Relaxed structures from a DFT study of a free-standing (001) film of 6 cation layers cut from tetragonal (P42/nmc) ZrO2; indexed on a 3.6 × 3.6 × 5.2 Å cell, with 2 × (O replaced by 2 F) on each face per 26 Å² cell

They can include metastable forms, forms that only their symmetry keeps from distorting, and reference structures, such as a clean host or a free molecule. Many lattices were held, and may come from another functional. Learned potentials proposed many of the starting structures, and made any amorphous part.

A film (8 F, 20 O and 12 Zr atoms), relaxed in r2SCAN+rVV10:
40
Lattice="5.0837 0 0 0 5.0837 0 0 0 29.7" pbc="T T F"
F 3.739 1.199 7.019
O 4.327 3.742 7.257
F 1.168 0.613 7.558
F 1.798 3.03 7.718
Zr 2.947 4.732 8.152
Zr 5.022 2.239 8.302
O 3.737 0.969 9.551
O 3.976 3.537 9.779
F 1.532 4.292 9.798
O 1.032 1.691 10.034
Zr 5.055 0.077 11.049
Zr 2.572 2.548 10.981
O 3.807 1.417 12.145
O 1.256 3.656 12.154
O 3.832 3.97 12.397
O 1.214 1.1 12.481
Zr 0.022 2.554 13.552
Zr 2.532 5.069 13.593
O 3.879 1.132 14.706
O 1.18 3.956 14.696
O 1.289 1.405 15.006
O 3.778 3.689 14.962
Zr 2.561 2.541 16.124
Zr 5.061 5.07 16.136
O 1.407 3.783 17.244
O 3.672 1.312 17.316
O 3.956 3.897 17.549
O 1.121 1.192 17.57
Zr 2.464 0.013 18.671
Zr 0.005 2.514 18.695
O 0.865 4.043 19.675
O 4.093 1.087 19.915
F 3.351 3.515 19.883
O 1.572 1.355 20.148
Zr 0.309 0.065 21.398
Zr 2.902 2.135 21.546
F 4.599 3.291 21.979
F 1.942 3.918 22.133
O 3.893 0.76 22.447
F 1.352 1.346 22.681

A film (8 F, 20 O and 12 Zr atoms), relaxed in r2SCAN+rVV10:
40
Lattice="5.0837 0 0 0 5.0837 0 0 0 29.7" pbc="T T F"
F 3.762 1.175 7.018
O 1.221 1.767 7.235
F 3.167 3.696 7.563
F 0.519 4.319 7.715
Zr 2.205 0.398 8.149
Zr 4.804 2.466 8.289
O 3.526 1.187 9.557
O 1.005 1.434 9.752
F 1.776 4.097 9.834
O 4.27 3.568 10.01
Zr 0.012 0.029 10.976
Zr 2.642 2.514 11.033
O 4 1.296 12.15
O 1.095 3.798 12.193
O 1.464 1.282 12.345
O 3.625 3.79 12.424
Zr 0.021 2.558 13.544
Zr 2.514 5.075 13.571
O 3.621 1.331 14.701
O 1.447 3.764 14.76
O 1.089 1.262 14.919
O 3.992 3.819 14.924
Zr 2.587 2.555 16.116
Zr 5.069 5.08 16.101
O 3.957 1.225 17.253
O 1.135 3.948 17.369
O 1.415 1.417 17.518
O 3.644 3.746 17.479
Zr 2.5 0.067 18.67
Zr 0.051 2.556 18.658
O 3.487 1.771 19.587
F 4.234 4.346 19.719
O 1.533 3.67 19.971
O 1.064 1.118 20.11
Zr 2.519 2.186 21.356
Zr 0.247 4.894 21.508
O 3.612 0.612 21.925
F 4.314 3.117 21.917
F 1.667 3.722 22.567
F 1.159 1.227 22.682

A film (8 F, 20 O and 12 Zr atoms), relaxed in r2SCAN+rVV10:
40
Lattice="5.0837 0 0 0 5.0837 0 0 0 28.9" pbc="T T F"
F 0.897 0.981 6.992
F 3.439 1.557 6.992
F 1.636 3.523 6.991
F 4.178 4.098 6.991
Zr 5.08 2.54 8.054
Zr 2.538 5.081 8.054
O 4.046 1.233 9.337
O 1.505 1.305 9.337
O 1.03 3.847 9.337
O 3.572 3.774 9.336
Zr 2.539 2.54 10.627
Zr 5.081 5.082 10.627
O 1.047 1.258 11.902
O 3.589 1.28 11.902
O 1.49 3.8 11.902
O 4.032 3.822 11.902
Zr 5.081 2.54 13.175
Zr 2.539 5.082 13.175
O 1.489 1.27 14.45
O 3.59 3.81 14.449
O 4.031 1.269 14.45
O 1.048 3.811 14.45
Zr 2.539 2.54 15.726
Zr 5.081 5.082 15.726
O 1.047 1.279 16.998
O 3.589 1.26 16.998
O 1.49 3.821 16.998
O 4.031 3.802 16.998
Zr 5.081 2.541 18.273
Zr 2.539 5.083 18.273
O 1.506 1.235 19.563
O 4.048 1.304 19.563
O 1.03 3.777 19.564
O 3.572 3.846 19.563
Zr 2.539 2.541 20.846
Zr 5.081 5.083 20.846
F 3.44 0.982 21.908
F 0.898 1.557 21.909
F 4.18 3.524 21.909
F 1.638 4.099 21.909
